Relaxed structures from a DFT study of MoCl5 adsorbed on bare α-quartz SiO2(0001), closed by siloxane bridges

They can include metastable forms and reference structures, such as a clean host or a free molecule. Learned potentials proposed many of the starting structures, and made any amorphous part.

A slab (Cl5H14MoO77Si35, net moment 1 μB), relaxed in r2SCAN+rVV10 with the first 56 atoms held:
132
Lattice="12.8783 0 0 -6.4392 11.153 0 0 0 29" pbc="T T F"
O 4.898 0.035 5
H 0.004 0.703 5.009
O 0.299 1.628 5
H 8.283 2.296 5.009
O 8.578 3.221 5
H 3.683 3.89 5.009
O 3.978 4.815 5
H -0.916 5.483 5.009
O -0.621 6.408 5
H 7.363 7.076 5.009
O 7.658 8.001 5
H 2.764 8.669 5.009
O 3.058 9.595 5
H -1.836 10.263 5.009
H 6.634 0.006 5.192
H 2.035 1.599 5.192
H 10.314 3.192 5.192
H 5.714 4.786 5.192
H 1.115 6.379 5.192
H -3.485 7.972 5.192
H 4.794 9.565 5.192
O 7.541 0.274 5.441
O 2.942 1.867 5.441
O -1.658 3.46 5.441
O 6.621 5.053 5.441
O 2.022 6.647 5.441
O -2.578 8.24 5.441
O 5.701 9.833 5.441
Si 4.106 0.968 6.098
Si -0.493 2.562 6.098
Si 7.786 4.155 6.098
Si 3.187 5.748 6.098
Si -1.413 7.341 6.098
Si 6.866 8.935 6.098
Si 2.267 10.528 6.098
O 9.677 0.513 6.697
O 5.077 2.107 6.697
O 0.478 3.7 6.697
O 8.757 5.293 6.697
O 4.157 6.887 6.697
O -0.442 8.48 6.697
O -5.042 10.073 6.697
O -0.869 1.538 7.291
O 7.41 3.131 7.291
O 2.81 4.724 7.291
O -1.789 6.317 7.291
O 6.49 7.911 7.291
O 1.891 9.504 7.291
O -2.709 11.097 7.291
Si 10.744 0.739 7.89
Si 6.144 2.333 7.89
Si 1.545 3.926 7.89
Si -3.054 5.519 7.89
Si 5.224 7.113 7.89
Si 0.625 8.706 7.89
Si -3.974 10.299 7.89
O 6.544 0.88 8.457
O 1.943 2.474 8.46
O 10.222 4.067 8.459
O 5.626 5.661 8.458
O 1.029 7.253 8.452
O -3.579 8.845 8.454
O 4.708 10.441 8.458
O 10.146 1.572 9.131
O 5.556 3.168 9.134
O 0.953 4.761 9.133
O -3.644 6.354 9.134
O 4.633 7.949 9.133
O 0.036 9.54 9.135
O -4.563 11.134 9.135
Si 1.862 1.481 9.721
Si 10.136 3.071 9.718
Si 5.545 4.668 9.719
Si 0.943 6.263 9.713
Si -3.66 7.855 9.718
Si 4.623 9.449 9.72
Si 0.023 11.041 9.719
O 7.704 0.243 10.691
O 0.552 1.584 10.674
O 3.106 1.837 10.691
O 8.824 3.177 10.67
O -1.498 3.416 10.689
O 4.233 4.772 10.669
O 6.788 5.023 10.691
O -0.371 6.376 10.659
O 2.18 6.618 10.69
O 7.907 7.956 10.67
O -2.417 8.217 10.685
O 3.31 9.558 10.668
O 5.866 9.8 10.692
O -1.29 11.149 10.668
Si 7.831 0.315 12.307
Si 0.509 1.43 12.299
Si 3.233 1.91 12.307
Si 8.785 3.024 12.295
Si -1.37 3.497 12.304
Si 4.192 4.616 12.294
Si 6.913 5.098 12.307
Si -0.418 6.207 12.28
Si 2.313 6.686 12.304
Si 7.867 7.805 12.295
Si -2.288 8.287 12.3
Si 3.266 9.398 12.293
Si 5.991 9.875 12.308
Si -1.332 10.992 12.293
O 8.862 1.472 12.71
O 4.267 3.065 12.71
O -0.335 4.656 12.686
O 7.945 6.254 12.711
O 3.343 7.845 12.697
O -1.253 9.44 12.702
O -5.856 11.032 12.712
O 2.841 5.268 12.845
O -1.763 6.865 12.838
O 3.76 0.493 12.856
O 6.377 0.596 12.937
O -0.838 2.085 12.861
O 1.78 2.189 12.94
O 7.439 3.681 12.858
O 10.056 3.782 12.935
O 5.459 5.377 12.937
O 0.856 6.947 12.947
O 6.52 8.459 12.858
O -3.741 8.566 12.933
O 1.918 10.05 12.854
O 4.536 10.154 12.937
Cl 1.375 4.414 15.669
Cl -0.052 8.475 15.805
Cl -1.428 5.697 15.906
Cl 2.761 7.179 15.932
Mo 0.668 6.421 16.465
Cl 0.68 6.347 18.65

A slab (Cl5H14MoO77Si35, net moment 1 μB), relaxed in r2SCAN+rVV10 with the first 56 atoms held:
132
Lattice="12.8783 0 0 -6.4392 11.153 0 0 0 29" pbc="T T F"
O 4.898 0.035 5
H 0.004 0.703 5.009
O 0.299 1.628 5
H 8.283 2.296 5.009
O 8.578 3.221 5
H 3.683 3.89 5.009
O 3.978 4.815 5
H -0.916 5.483 5.009
O -0.621 6.408 5
H 7.363 7.076 5.009
O 7.658 8.001 5
H 2.764 8.669 5.009
O 3.058 9.595 5
H -1.836 10.263 5.009
H 6.634 0.006 5.192
H 2.035 1.599 5.192
H 10.314 3.192 5.192
H 5.714 4.786 5.192
H 1.115 6.379 5.192
H -3.485 7.972 5.192
H 4.794 9.565 5.192
O 7.541 0.274 5.441
O 2.942 1.867 5.441
O -1.658 3.46 5.441
O 6.621 5.053 5.441
O 2.022 6.647 5.441
O -2.578 8.24 5.441
O 5.701 9.833 5.441
Si 4.106 0.968 6.098
Si -0.493 2.562 6.098
Si 7.786 4.155 6.098
Si 3.187 5.748 6.098
Si -1.413 7.341 6.098
Si 6.866 8.935 6.098
Si 2.267 10.528 6.098
O 9.677 0.513 6.697
O 5.077 2.107 6.697
O 0.478 3.7 6.697
O 8.757 5.293 6.697
O 4.157 6.887 6.697
O -0.442 8.48 6.697
O -5.042 10.073 6.697
O -0.869 1.538 7.291
O 7.41 3.131 7.291
O 2.81 4.724 7.291
O -1.789 6.317 7.291
O 6.49 7.911 7.291
O 1.891 9.504 7.291
O -2.709 11.097 7.291
Si 10.744 0.739 7.89
Si 6.144 2.333 7.89
Si 1.545 3.926 7.89
Si -3.054 5.519 7.89
Si 5.224 7.113 7.89
Si 0.625 8.706 7.89
Si -3.974 10.299 7.89
O 6.543 0.882 8.462
O 1.948 2.473 8.452
O 10.222 4.066 8.457
O 5.63 5.662 8.455
O 1.022 7.253 8.456
O -3.572 8.848 8.46
O 4.704 10.44 8.458
O 10.155 1.575 9.135
O 5.553 3.17 9.132
O 0.956 4.76 9.135
O -3.643 6.355 9.134
O 4.631 7.947 9.133
O 0.035 9.542 9.134
O -4.57 11.133 9.131
Si 1.86 1.48 9.713
Si 10.14 3.075 9.72
Si 5.543 4.67 9.716
Si 0.942 6.261 9.719
Si -3.655 7.854 9.721
Si 4.62 9.447 9.719
Si 0.021 11.041 9.723
O 7.703 0.241 10.694
O 0.545 1.591 10.657
O 3.103 1.827 10.684
O 8.827 3.177 10.67
O -1.497 3.436 10.69
O 4.229 4.783 10.662
O 6.786 5.021 10.69
O -0.37 6.363 10.669
O 2.186 6.622 10.686
O 7.911 7.959 10.672
O -2.413 8.208 10.694
O 3.31 9.554 10.671
O 5.866 9.798 10.687
O -1.291 11.144 10.674
Si 7.83 0.317 12.31
Si 0.505 1.435 12.281
Si 3.232 1.913 12.298
Si 8.785 3.026 12.295
Si -1.369 3.507 12.306
Si 4.186 4.623 12.286
Si 6.91 5.098 12.306
Si -0.411 6.212 12.295
Si 2.313 6.694 12.301
Si 7.867 7.806 12.297
Si -2.287 8.283 12.309
Si 3.27 9.401 12.296
Si 5.995 9.88 12.302
Si -1.335 10.994 12.3
O 8.86 1.476 12.713
O 4.27 3.068 12.686
O -0.331 4.659 12.708
O 7.94 6.254 12.712
O 3.346 7.848 12.709
O -1.26 9.442 12.716
O -5.847 11.037 12.693
O -0.842 2.085 12.845
O 2.836 5.273 12.846
O 3.756 0.5 12.859
O 6.376 0.596 12.941
O 1.773 2.208 12.918
O 7.438 3.682 12.858
O 10.055 3.786 12.935
O 5.455 5.379 12.934
O -1.757 6.866 12.859
O 0.859 6.979 12.928
O 6.523 8.465 12.859
O -3.74 8.561 12.94
O 1.924 10.056 12.86
O 4.542 10.16 12.934
Cl 3.28 3.15 15.879
Cl -1.08 3.424 15.943
Cl 1.232 5.466 15.888
Cl 0.96 1.097 15.973
Mo 1.11 3.295 16.564
Cl 1.143 3.339 18.749

A slab (Cl5H14MoO77Si35, net moment 1 μB), relaxed in r2SCAN+rVV10 with the first 56 atoms held:
132
Lattice="12.8783 0 0 -6.4392 11.153 0 0 0 29" pbc="T T F"
O 4.898 0.035 5
H 0.004 0.703 5.009
O 0.299 1.628 5
H 8.283 2.296 5.009
O 8.578 3.221 5
H 3.683 3.89 5.009
O 3.978 4.815 5
H -0.916 5.483 5.009
O -0.621 6.408 5
H 7.363 7.076 5.009
O 7.658 8.001 5
H 2.764 8.669 5.009
O 3.058 9.595 5
H -1.836 10.263 5.009
H 6.634 0.006 5.192
H 2.035 1.599 5.192
H 10.314 3.192 5.192
H 5.714 4.786 5.192
H 1.115 6.379 5.192
H -3.485 7.972 5.192
H 4.794 9.565 5.192
O 7.541 0.274 5.441
O 2.942 1.867 5.441
O -1.658 3.46 5.441
O 6.621 5.053 5.441
O 2.022 6.647 5.441
O -2.578 8.24 5.441
O 5.701 9.833 5.441
Si 4.106 0.968 6.098
Si -0.493 2.562 6.098
Si 7.786 4.155 6.098
Si 3.187 5.748 6.098
Si -1.413 7.341 6.098
Si 6.866 8.935 6.098
Si 2.267 10.528 6.098
O 9.677 0.513 6.697
O 5.077 2.107 6.697
O 0.478 3.7 6.697
O 8.757 5.293 6.697
O 4.157 6.887 6.697
O -0.442 8.48 6.697
O -5.042 10.073 6.697
O -0.869 1.538 7.291
O 7.41 3.131 7.291
O 2.81 4.724 7.291
O -1.789 6.317 7.291
O 6.49 7.911 7.291
O 1.891 9.504 7.291
O -2.709 11.097 7.291
Si 10.744 0.739 7.89
Si 6.144 2.333 7.89
Si 1.545 3.926 7.89
Si -3.054 5.519 7.89
Si 5.224 7.113 7.89
Si 0.625 8.706 7.89
Si -3.974 10.299 7.89
O 6.546 0.882 8.46
O 1.942 2.473 8.456
O 10.224 4.067 8.459
O 5.626 5.66 8.452
O 1.024 7.254 8.46
O -3.565 8.848 8.453
O 4.704 10.439 8.455
O 10.156 1.574 9.135
O 5.546 3.167 9.13
O 0.955 4.761 9.134
O -3.645 6.356 9.133
O 4.636 7.947 9.136
O 0.036 9.543 9.134
O -4.57 11.131 9.132
Si 1.858 1.478 9.716
Si 10.144 3.074 9.721
Si 5.54 4.668 9.712
Si 0.941 6.26 9.721
Si -3.653 7.857 9.715
Si 4.622 9.448 9.718
Si 0.024 11.042 9.721
O 7.705 0.244 10.693
O 0.548 1.584 10.668
O 3.104 1.828 10.684
O 8.833 3.176 10.672
O -1.491 3.43 10.691
O 4.227 4.784 10.659
O 6.784 5.013 10.683
O -0.369 6.365 10.672
O 2.185 6.613 10.692
O 7.91 7.976 10.658
O -2.41 8.207 10.69
O 3.309 9.555 10.668
O 5.863 9.807 10.69
O -1.288 11.147 10.672
Si 7.832 0.319 12.309
Si 0.508 1.433 12.294
Si 3.233 1.91 12.298
Si 8.79 3.025 12.297
Si -1.366 3.505 12.307
Si 4.19 4.622 12.282
Si 6.92 5.095 12.297
Si -0.412 6.212 12.298
Si 2.312 6.69 12.307
Si 7.87 7.809 12.282
Si -2.286 8.284 12.305
Si 3.267 9.401 12.292
Si 5.993 9.877 12.305
Si -1.331 10.993 12.297
O 8.866 1.473 12.713
O 4.268 3.068 12.685
O -0.333 4.66 12.71
O 7.956 6.254 12.673
O 3.344 7.848 12.705
O -1.255 9.441 12.709
O -5.855 11.034 12.71
O 6.521 8.457 12.849
O 3.763 0.498 12.858
O 6.379 0.599 12.94
O -0.838 2.087 12.857
O 1.781 2.193 12.93
O 7.44 3.678 12.851
O 10.059 3.785 12.938
O 2.851 5.278 12.861
O 5.464 5.377 12.927
O -1.758 6.869 12.858
O 0.86 6.969 12.939
O -3.741 8.567 12.93
O 1.921 10.055 12.857
O 4.54 10.151 12.94
Cl 4.86 7.272 15.601
Cl 5.475 3.341 15.73
Cl 7.65 5.671 15.95
Mo 5.453 5.39 16.623
Cl 3.282 5.039 17.318
Cl 6.109 5.512 18.753

A slab (Cl5H14MoO77Si35, net moment 1 μB), relaxed in r2SCAN+rVV10 with the first 56 atoms held:
132
Lattice="12.8783 0 0 -6.4392 11.153 0 0 0 29" pbc="T T F"
O 4.898 0.035 5
H 0.004 0.703 5.009
O 0.299 1.628 5
H 8.283 2.296 5.009
O 8.578 3.221 5
H 3.683 3.89 5.009
O 3.978 4.815 5
H -0.916 5.483 5.009
O -0.621 6.408 5
H 7.363 7.076 5.009
O 7.658 8.001 5
H 2.764 8.669 5.009
O 3.058 9.595 5
H -1.836 10.263 5.009
H 6.634 0.006 5.192
H 2.035 1.599 5.192
H 10.314 3.192 5.192
H 5.714 4.786 5.192
H 1.115 6.379 5.192
H -3.485 7.972 5.192
H 4.794 9.565 5.192
O 7.541 0.274 5.441
O 2.942 1.867 5.441
O -1.658 3.46 5.441
O 6.621 5.053 5.441
O 2.022 6.647 5.441
O -2.578 8.24 5.441
O 5.701 9.833 5.441
Si 4.106 0.968 6.098
Si -0.493 2.562 6.098
Si 7.786 4.155 6.098
Si 3.187 5.748 6.098
Si -1.413 7.341 6.098
Si 6.866 8.935 6.098
Si 2.267 10.528 6.098
O 9.677 0.513 6.697
O 5.077 2.107 6.697
O 0.478 3.7 6.697
O 8.757 5.293 6.697
O 4.157 6.887 6.697
O -0.442 8.48 6.697
O -5.042 10.073 6.697
O -0.869 1.538 7.291
O 7.41 3.131 7.291
O 2.81 4.724 7.291
O -1.789 6.317 7.291
O 6.49 7.911 7.291
O 1.891 9.504 7.291
O -2.709 11.097 7.291
Si 10.744 0.739 7.89
Si 6.144 2.333 7.89
Si 1.545 3.926 7.89
Si -3.054 5.519 7.89
Si 5.224 7.113 7.89
Si 0.625 8.706 7.89
Si -3.974 10.299 7.89
O 6.546 0.882 8.46
O 1.952 2.475 8.455
O 10.223 4.067 8.458
O 5.623 5.661 8.457
O 1.024 7.253 8.458
O -3.57 8.848 8.457
O 4.705 10.439 8.454
O 10.156 1.574 9.135
O 5.547 3.167 9.13
O 0.952 4.759 9.133
O -3.644 6.356 9.133
O 4.628 7.946 9.132
O 0.036 9.542 9.134
O -4.564 11.135 9.133
Si 1.867 1.483 9.717
Si 10.143 3.075 9.72
Si 5.539 4.666 9.717
Si 0.94 6.259 9.718
Si -3.653 7.856 9.719
Si 4.62 9.447 9.715
Si 0.024 11.042 9.721
O 7.706 0.241 10.693
O 0.552 1.597 10.662
O 3.109 1.834 10.69
O 8.832 3.178 10.671
O -1.492 3.432 10.69
O 4.229 4.774 10.67
O 6.785 5.013 10.684
O -0.369 6.365 10.671
O 2.187 6.609 10.687
O 7.913 7.969 10.667
O -2.408 8.207 10.689
O 3.311 9.56 10.668
O 5.866 9.796 10.682
O -1.288 11.147 10.671
Si 7.834 0.319 12.308
Si 0.51 1.436 12.286
Si 3.235 1.911 12.305
Si 8.79 3.025 12.297
Si -1.365 3.505 12.306
Si 4.193 4.621 12.295
Si 6.919 5.095 12.299
Si -0.41 6.212 12.296
Si 2.314 6.691 12.3
Si 7.876 7.805 12.292
Si -2.282 8.284 12.305
Si 3.272 9.403 12.293
Si 5.999 9.875 12.295
Si -1.329 10.993 12.297
O 8.867 1.474 12.71
O 4.265 3.07 12.71
O -0.332 4.66 12.709
O 7.958 6.249 12.682
O 3.346 7.849 12.698
O -1.25 9.441 12.708
O -5.847 11.034 12.684
O 3.764 0.496 12.859
O 6.38 0.598 12.938
O -0.837 2.086 12.851
O 1.78 2.19 12.934
O 7.442 3.68 12.856
O 10.06 3.784 12.937
O 2.85 5.282 12.863
O 5.466 5.38 12.932
O -1.755 6.868 12.858
O 0.862 6.97 12.934
O 6.527 8.46 12.853
O -3.736 8.569 12.931
O 1.927 10.056 12.859
O 4.549 10.151 12.937
Cl 4.743 7.416 15.608
Cl -5.248 10.098 15.753
Cl 7.925 6.926 15.963
Mo 6.371 8.49 16.666
Cl 4.9 10.105 17.404
Cl 6.846 7.973 18.786
